Relaxed point defects in Ho4IrAl (F-43m)

Each is one defect in a periodic cell, named by the atoms that it adds and removes. Nearby atoms may have rearranged, and its site needn't be the most stable one. Unless it was free, the lattice is the bulk crystal's, which may come from another functional.

One Ho vacancy (Al8Ho31Ir8), relaxed in r2SCAN:
47
Lattice="6.6855 0 6.6855 0 -6.6855 -6.6855 26.7418 0 0" pbc="T T T"
Ho 14.706 -5.322 -5.308
Ir 11.888 -5.232 -5.215
Al 4.419 -4.338 -4.334
Ho 6.697 -6.682 -4.168
Ho 20.036 -6.683 -4.174
Ho 23.392 -5.928 -3.365
Ho 10.06 -5.965 -3.285
Ho 20.783 -3.37 -3.316
Ho 12.63 -3.343 -3.343
Ho 26.068 -3.349 -3.336
Ho 26.761 -6.683 -2.573
Al 2.337 -4.364 -2.321
Al 15.661 -4.39 -2.296
Al 4.419 -2.351 -2.348
Ir 8.051 -5.163 -1.523
Ir 11.888 -1.47 -1.454
Ir 21.533 -5.251 -1.434
Ho 14.706 -1.377 -1.363
Ho 5.301 -5.343 -1.342
Ho 18.704 -5.342 -1.343
Ho 23.392 -3.32 -0.758
Ho 10.06 -3.4 -0.72
Ho 24.191 -6.67 -0.015
Ho 29.192 -6.661 -0.025
Ho 13.328 -4.243 0.016
Ho 26.761 -4.113 -0.003
Ho 6.697 -2.517 -0.003
Ho 20.036 -2.511 -0.002
Ho 9.216 -0.022 0.022
Ho 16.698 -3.349 0.737
Ho 30.125 -3.293 0.732
Ho 8.112 -5.388 1.283
Ho 25.342 -1.326 1.326
Ho 12.035 -1.36 1.36
Ir 14.855 -1.428 1.428
Ir 32.014 -5.201 1.466
Ir 28.096 -1.525 1.525
Al 24.433 -4.375 2.31
Al 9.011 -2.325 2.325
Al 22.359 -2.298 2.298
Ho 14.114 -3.314 3.314
Ho 16.698 -0.737 3.349
Ho 30.125 -0.732 3.293
Ho 13.328 -0.016 4.243
Al 24.433 -2.31 4.375
Ir 32.014 -1.466 5.201
Ho 8.112 -1.283 5.388

One Ir vacancy (Al8Ho32Ir7), relaxed in r2SCAN:
47
Lattice="6.6855 0 6.6855 0 -6.6855 -6.6855 26.7418 0 0" pbc="T T T"
Ho 9.126 -6.637 -6.601
Ho 1.374 -5.312 -5.306
Al 17.747 -4.394 -4.373
Ho 20.125 -6.617 -4.261
Ho 10.042 -5.885 -3.326
Ho 23.412 -5.941 -3.332
Ho 7.486 -3.329 -3.326
Ho 25.991 -3.34 -3.339
Ho 13.384 -6.672 -2.521
Ho 26.749 -6.679 -2.518
Al 2.328 -4.358 -2.304
Al 15.668 -4.388 -2.292
Al 17.737 -2.319 -2.29
Ir 21.46 -5.282 -1.482
Ho 18.681 -5.349 -1.364
Ir 8.17 -5.201 -1.393
Ho 14.707 -1.375 -1.364
Ir 25.294 -1.448 -1.447
Ho 5.348 -5.314 -1.344
Ho 10.035 -3.336 -0.781
Ho 23.395 -3.347 -0.757
Ho 10.85 -6.666 0.007
Ho 29.292 -6.68 -0.023
Ho 26.747 -4.136 -0.023
Ho 6.705 -2.521 0.007
Ho 20.055 -2.523 0.007
Ho 17.533 -0.002 0.007
Ho 13.42 -4.245 0.084
Ho 16.738 -3.318 0.78
Ho 30.084 -3.344 0.76
Ho 21.405 -5.336 1.342
Ir 18.619 -5.252 1.43
Ho 12.01 -1.361 1.361
Ir 14.805 -1.437 1.43
Ho 25.394 -1.348 1.359
Ir 31.987 -5.227 1.457
Ir 28.2 -1.44 1.457
Al 11.089 -4.353 2.31
Al 9.018 -2.282 2.31
Al 22.348 -2.31 2.312
Ho 6.675 -0.01 2.566
Ho 19.279 -3.356 3.325
Ho 16.701 -0.777 3.325
Ho 30.087 -0.751 3.347
Ho 27.487 -3.33 3.354
Al 11.092 -2.279 4.377
Ho 8.057 -1.338 5.341

One Al vacancy (Al7Ho32Ir8), relaxed in r2SCAN:
47
Lattice="6.6855 0 6.6855 0 -6.6855 -6.6855 26.7418 0 0" pbc="T T T"
Ho 17.543 -6.679 -6.672
Ho 1.332 -5.353 -5.331
Ir 11.94 -5.241 -5.195
Al 4.357 -4.423 -4.421
Al 17.758 -4.378 -4.373
Ho 20.071 -6.67 -4.149
Ho 10.013 -5.859 -3.357
Ho 7.512 -3.358 -3.357
Ho 25.986 -3.355 -3.353
Ho 23.399 -5.938 -3.344
Ho 13.428 -6.628 -2.537
Al 2.269 -4.417 -2.342
Al 15.681 -4.376 -2.287
Al 17.748 -2.308 -2.3
Ir 21.505 -5.237 -1.456
Ho 5.336 -5.366 -1.381
Ir 8.141 -5.23 -1.442
Ir 11.924 -1.446 -1.422
Ho 18.703 -5.332 -1.324
Ho 14.724 -1.353 -1.324
Ho 23.395 -3.347 -0.758
Ho 10.033 -3.338 -0.734
Ho 10.817 -6.666 0.014
Ho 29.263 -6.665 -0.023
Ho 13.344 -4.172 0.031
Ho 26.762 -4.164 -0.023
Ho 6.705 -2.554 0.014
Ho 20.063 -2.513 0.013
Ho 9.198 -0.027 0.031
Ho 30.062 -3.366 0.807
Ho 16.712 -3.344 0.763
Ho 25.388 -1.353 1.342
Ho 21.431 -5.311 1.354
Ir 31.963 -5.224 1.415
Ir 28.204 -1.465 1.415
Ho 12.019 -1.352 1.352
Ir 14.816 -1.431 1.49
Al 8.948 -2.329 2.265
Al 22.364 -2.298 2.313
Ho 6.671 -0.014 2.491
Ho 27.489 -3.343 3.341
Ho 30.072 -0.756 3.333
Ho 19.312 -3.326 3.355
Ho 16.73 -0.745 3.355
Ho 26.725 -0.017 4.171
Ir 31.973 -1.454 5.221
Ho 8.005 -1.35 5.304
